Relaxed crystal structures

MgTi2Te4 (Fd-3m), relaxed in r2SCAN+rVV10:
{"group": "Fd-3m", "origin": 2, "cell": {"a": 11.774}, "sites": [["Mg", "8a", 0.125, 0.125, 0.125], ["Ti", "16d", 0.5, 0.5, 0.5], ["Te", "32e", 0.2591, 0.2591, 0.2591]]}

LiTi2Te4 (R-3m), relaxed in r2SCAN+rVV10:
{"group": "R-3m", "cell": {"a": 8.141, "c": 39.789}, "sites": [["Li", "6c", 0, 0, 0.0608], ["Li", "6c", 0, 0, 0.4369], ["Ti", "6c", 0, 0, 0.2433], ["Ti", "9d", 0.5, 0, 0.5], ["Ti", "9e", 0.5, 0, 0], ["Te", "6c", 0, 0, 0.1277], ["Te", "6c", 0, 0, 0.3717], ["Te", "18h", 0.1544, 0.8456, 0.7079], ["Te", "18h", 0.1617, 0.8383, 0.2065]]}

KTiTe2 (Cm), relaxed in r2SCAN+rVV10:
{"group": "Cm", "cell": {"a": 7.116, "b": 12.324, "c": 8.456, "beta": 106.28}, "sites": [["K", "2a", 0.5, 0, 0.5], ["K", "4b", 0.5145, 0.3283, 0.4956], ["Ti", "2a", 0.9808, 0, 0.0001], ["Ti", "4b", 0.5246, 0.1522, -0.0018], ["Te", "2a", 0.7466, 0, 0.2126], ["Te", "4b", 0.7383, 0.3334, 0.1825], ["Te", "2a", 0.2703, 0, 0.804], ["Te", "4b", 0.2823, 0.3313, 0.8034]]}

K5Ti6Te12 (C2/m), relaxed in r2SCAN+rVV10:
{"group": "C2/m", "cell": {"a": 7.016, "b": 12.088, "c": 16.638, "beta": 98.6}, "sites": [["K", "4g", 0, 0.3244, 0], ["K", "2d", 0, 0.5, 0.5], ["K", "4h", 0, 0.1628, 0.5], ["Ti", "4i", 0.7126, 0, 0.2495], ["Ti", "8j", 0.2595, 0.1635, 0.2492], ["Te", "4i", 0.1082, 0, 0.344], ["Te", "8j", 0.1149, 0.3312, 0.3496], ["Te", "4i", 0.3655, 0, 0.1456], ["Te", "8j", 0.3786, 0.3366, 0.1569]]}

BaTi2Te4 (P2/m), relaxed in optB88-vdW:
{"group": "P2/m", "cell": {"a": 6.876, "b": 4.142, "c": 8.411, "beta": 106.75}, "sites": [["Ba", "1g", 0.5, 0, 0.5], ["Ti", "1a", 0, 0, 0], ["Ti", "1e", 0.5, 0.5, 0], ["Te", "2m", 0.7409, 0, 0.2009], ["Te", "2n", 0.2265, 0.5, 0.1992]]}

K8Ti9Te18 (Cm), relaxed in r2SCAN+rVV10:
{"group": "Cm", "cell": {"a": 7.049, "b": 12.168, "c": 24.568, "beta": 90.37}, "sites": [["K", "4b", 0, 0.3248, 0], ["K", "2a", 0.3276, 0, 0.3338], ["K", "4b", 0.3328, 0.3352, 0.333], ["K", "2a", 0.6836, 0, 0.6671], ["K", "4b", 0.6628, 0.33, 0.6661], ["Ti", "2a", 0.629, 0, 0.1662], ["Ti", "4b", 0.1751, 0.1634, 0.1662], ["Ti", "2a", 0.3716, 0, 0.8342], ["Ti", "4b", 0.825, 0.1634, 0.8336], ["Ti", "2a", 0.0303, 0, 0.5004], ["Ti", "4b", 0.4861, 0.1521, 0.5003], ["Te", "2a", 0.9921, 0, 0.2295], ["Te", "4b", 0.997, 0.3318, 0.233], ["Te", "2a", 0.3164, 0, 0.0972], ["Te", "4b", 0.3257, 0.3363, 0.1047], ["Te", "2a", 0.0106, 0, 0.7706], ["Te", "4b", 0.002, 0.3326, 0.767], ["Te", "2a", 0.6846, 0, 0.9029], ["Te", "4b", 0.6744, 0.3361, 0.8953], ["Te", "2a", 0.3366, 0, 0.5716], ["Te", "4b", 0.3348, 0.3333, 0.5616], ["Te", "2a", 0.6721, 0, 0.4351], ["Te", "4b", 0.6632, 0.3299, 0.4351]]}

K7Ti8Te16 (R-3m), relaxed in r2SCAN+rVV10:
{"group": "R-3m", "cell": {"a": 8.119, "c": 49.12}, "sites": [["K", "9e", 0.5, 0, 0], ["K", "3b", 0, 0, 0.5], ["K", "9d", 0.5, 0, 0.5], ["Ti", "6c", 0, 0, 0.25], ["Ti", "18h", 0.5035, 0.4965, 0.2501], ["Te", "6c", 0, 0, 0.1166], ["Te", "18h", 0.4996, 0.5004, 0.1157], ["Te", "6c", 0, 0, 0.3851], ["Te", "18h", 0.5016, 0.4984, 0.3841]]}

K5Ti6Te12 (Pm), relaxed in r2SCAN+rVV10:
{"group": "Pm", "cell": {"a": 7.004, "b": 12.08, "c": 8.571, "beta": 105.68}, "sites": [["K", "1b", 0, 0.5, 0.5], ["K", "2c", 0.5174, 0.3214, 0.496], ["K", "2c", 0.0176, 0.1589, 0.4971], ["Ti", "1a", 0.9854, 0, 0.0003], ["Ti", "1b", 0.484, 0.5, -0.0015], ["Ti", "2c", 0.5215, 0.1616, -0.0025], ["Ti", "2c", 0.0309, 0.3328, -0.001], ["Te", "1a", 0.7353, 0, 0.203], ["Te", "1b", 0.2444, 0.5, 0.2054], ["Te", "2c", 0.7419, 0.3336, 0.1852], ["Te", "2c", 0.2421, 0.163, 0.1888], ["Te", "1a", 0.2814, 0, 0.8101], ["Te", "1b", 0.7798, 0.5, 0.8139], ["Te", "2c", 0.2819, 0.3316, 0.7978], ["Te", "2c", 0.7827, 0.1656, 0.8025]]}

K5Ti6Te12 (P1), relaxed in r2SCAN+rVV10:
{"group": "P1", "cell": {"a": 7.342, "b": 7.414, "c": 16.665, "alpha": 97.07, "beta": 90.72, "gamma": 110.27}, "sites": [["K", "1a", 0, 0, 0], ["K", "1a", 0.0319, 0.572, 0.8039], ["K", "1a", 0.3522, 0.3, 0.6623], ["K", "1a", 0.3878, 0.8939, 0.4701], ["K", "1a", 0.6872, 0.5977, 0.3149], ["Ti", "1a", 0.1192, 0.3303, 0.3149], ["Ti", "1a", 0.2848, 0.5295, 0.1425], ["Ti", "1a", 0.4327, 0.6925, 0.9845], ["Ti", "1a", 0.6047, 0.8679, 0.8147], ["Ti", "1a", 0.778, 0.9992, 0.6472], ["Ti", "1a", 0.9511, 0.1772, 0.4769], ["Te", "1a", 0.0598, 0.5084, 0.0145], ["Te", "1a", 0.1755, 0.6847, 0.2784], ["Te", "1a", 0.2753, 0.1948, 0.1892], ["Te", "1a", 0.3258, 0.3656, 0.4516], ["Te", "1a", 0.4027, 0.8193, 0.6738], ["Te", "1a", 0.4809, 0.0369, 0.9414], ["Te", "1a", 0.5541, 0.5202, 0.8575], ["Te", "1a", 0.6451, 0.7352, 0.121], ["Te", "1a", 0.7516, 0.1359, 0.3359], ["Te", "1a", 0.8274, 0.3467, 0.604], ["Te", "1a", 0.8976, 0.8284, 0.518], ["Te", "1a", 0.9796, 0.0488, 0.7883]]}

K5Ti6Te12 (Cm), relaxed in r2SCAN+rVV10:
{"group": "Cm", "cell": {"a": 7.009, "b": 12.062, "c": 16.54, "beta": 89.92}, "sites": [["K", "4b", 0.99, 0.325, 0], ["K", "2a", 0.3097, 0, 0.4986], ["K", "4b", 0.3101, 0.3374, 0.4985], ["Ti", "2a", 0.613, 0, 0.2492], ["Ti", "4b", 0.1596, 0.1637, 0.2488], ["Ti", "2a", 0.0048, 0, 0.7468], ["Ti", "4b", 0.4607, 0.1633, 0.7484], ["Te", "2a", 0.9744, 0, 0.3431], ["Te", "4b", 0.9789, 0.3312, 0.3489], ["Te", "2a", 0.3031, 0, 0.1458], ["Te", "4b", 0.312, 0.3365, 0.1567], ["Te", "2a", 0.6451, 0, 0.6539], ["Te", "4b", 0.6412, 0.3308, 0.6481], ["Te", "2a", 0.3076, 0, 0.8512], ["Te", "4b", 0.3111, 0.3363, 0.8408]]}
